Relaxed structures: Fm-3m Cu(111) on P6/mmm NdGa2(0001)

3 cells of Cu(111) on 1 of NdGa2(0001), with [11-2] along [11-20]; the film is strained by −3.2% and −3.2% in the plane and +1.9% along its normal. The learned potential PET-MAD placed the film on the substrate, for up to three pairs of terminations. DFT then relaxed up to 6 Å on each side of the interface, with the rest of the substrate held and the rest of the film rigid, and the same atoms of each slab alone.

The interface (18 Cu, 6 Ga and 3 Nd atoms), relaxed in r2SCAN+rVV10:
27
Lattice="4.232 0 0 -2.116 3.665 0 0 0 38.4" pbc="T T F"
Nd 0.002 0.001 7.503
Ga 2.119 1.219 9.457
Ga 0.004 2.44 9.483
Nd -2.107 3.665 11.805
Ga 2.116 1.222 14.023
Ga 0 2.443 14.023
Nd 0.005 0.005 16.198
Ga 2.123 1.228 18.211
Ga 0.007 2.45 18.21
Cu 2.835 0.007 20.367
Cu 0.714 1.23 20.371
Cu -1.405 2.455 20.366
Cu 0.007 0.004 22.467
Cu 2.122 1.226 22.469
Cu 0.007 2.447 22.469
Cu 1.418 0 24.561
Cu -0.701 1.223 24.561
Cu 1.415 2.442 24.56
Cu 2.83 0.006 26.655
Cu 0.714 1.228 26.655
Cu -1.402 2.45 26.655
Cu 0.007 0 28.723
Cu 2.123 1.221 28.723
Cu 0.007 2.443 28.723
Cu -0.698 1.221 30.797
Cu 1.418 2.443 30.797
Cu -0.698 3.664 30.797

The slab of P6/mmm NdGa2(0001) alone (6 Ga and 3 Nd atoms), relaxed in r2SCAN+rVV10:
9
Lattice="4.232 0 0 -2.116 3.665 0 0 0 24" pbc="T T F"
Nd 0.002 0.001 6.654
Ga 2.119 1.219 8.608
Ga 0.004 2.44 8.633
Nd -2.107 3.665 10.956
Ga 2.116 1.222 13.174
Ga 0 2.443 13.174
Nd -2.115 3.665 15.362
Ga 2.11 1.225 17.22
Ga 0.008 2.439 17.22

The strained slab of Fm-3m Cu(111) alone (18 Cu atoms), relaxed in r2SCAN+rVV10:
18
Lattice="4.232 0 0 -2.116 3.665 0 0 0 24" pbc="T T F"
Cu 0.695 1.191 6.748
Cu 2.811 2.412 6.748
Cu 0.695 3.634 6.748
Cu 2.115 1.208 8.841
Cu -0.001 2.43 8.841
Cu 2.115 3.652 8.841
Cu -0.699 1.22 10.934
Cu 1.417 2.442 10.934
Cu -0.699 3.664 10.934
Cu 2.838 0.016 13.035
Cu 0.722 1.238 13.035
Cu -1.394 2.459 13.035
Cu 0.014 0.009 15.104
Cu 2.13 1.231 15.104
Cu 0.014 2.453 15.104
Cu 1.426 0.009 17.178
Cu -0.69 1.231 17.178
Cu 1.426 2.452 17.178

The interface (18 Cu, 6 Ga and 3 Nd atoms), relaxed in r2SCAN+rVV10:
27
Lattice="4.232 0 0 -2.116 3.665 0 0 0 38.4" pbc="T T F"
Ga 2.119 1.212 7.33
Ga 0.002 2.433 7.329
Nd -2.109 3.663 9.278
Ga 2.116 1.222 11.505
Ga 0 2.443 11.505
Nd 0.002 0.003 13.619
Ga 2.123 1.227 15.817
Ga 0.006 2.449 15.806
Nd 0.011 0.012 17.92
Cu 2.105 1.189 20.35
Cu -0.007 2.409 20.352
Cu 2.106 3.629 20.665
Cu -0.707 1.233 22.609
Cu 1.407 2.42 22.623
Cu -0.679 3.661 22.61
Cu 2.834 0.005 24.702
Cu 0.718 1.224 24.705
Cu -1.397 2.448 24.701
Cu 0.016 0.01 26.798
Cu 2.132 1.232 26.798
Cu 0.016 2.454 26.798
Cu 1.424 0.004 28.867
Cu -0.692 1.225 28.867
Cu 1.424 2.447 28.867
Cu 2.836 0.003 30.941
Cu 0.72 1.225 30.941
Cu -1.396 2.447 30.941

The slab of P6/mmm NdGa2(0001) alone (6 Ga and 3 Nd atoms), relaxed in r2SCAN+rVV10:
9
Lattice="4.232 0 0 -2.116 3.665 0 0 0 24" pbc="T T F"
Ga 2.119 1.212 6.67
Ga 0.002 2.433 6.669
Nd -2.109 3.663 8.618
Ga 2.116 1.222 10.845
Ga 0 2.443 10.845
Nd 0.001 0 12.941
Ga 2.117 1.222 15.136
Ga 0.001 2.443 15.146
Nd 0.001 0 17.162
